Relaxed structures from a DFT study of anatase TiO2; (101) film at +1% biaxial strain

They can include metastable forms, forms that only their symmetry keeps from distorting, and reference structures, such as a clean host or a free molecule. Many lattices were held, and may come from another functional. Learned potentials proposed many of the starting structures, and made any amorphous part.

A crystal, started in the anatase structure (TiO2), relaxed in PBEsol while clamped as a (101) film:
{"group": "C2/m", "cell": {"a": 10.278, "b": 3.807, "c": 3.745, "beta": 110.59}, "sites": [["O", "4i", 0.0817, 0.5, 0.3295], ["O", "4i", 0.1685, 0, 0.9139], ["Ti", "4i", 0.1268, 0.5, 0.873]]}

A crystal, started in the anatase structure (TiO2), relaxed in r2SCAN+rVV10 while clamped as a (101) film:
{"group": "C2/m", "cell": {"a": 10.255, "b": 3.813, "c": 3.751, "beta": 110.66}, "sites": [["O", "4i", 0.0823, 0.5, 0.3301], ["O", "4i", 0.168, 0, 0.9138], ["Ti", "4i", 0.1267, 0.5, 0.8726]]}

A crystal, started in the anatase structure (TiO2), relaxed in LDA while clamped as a (101) film:
{"group": "C2/m", "cell": {"a": 10.178, "b": 3.78, "c": 3.719, "beta": 110.62}, "sites": [["O", "4i", 0.0821, 0.5, 0.3298], ["O", "4i", 0.1679, 0, 0.9131], ["Ti", "4i", 0.1267, 0.5, 0.8726]]}
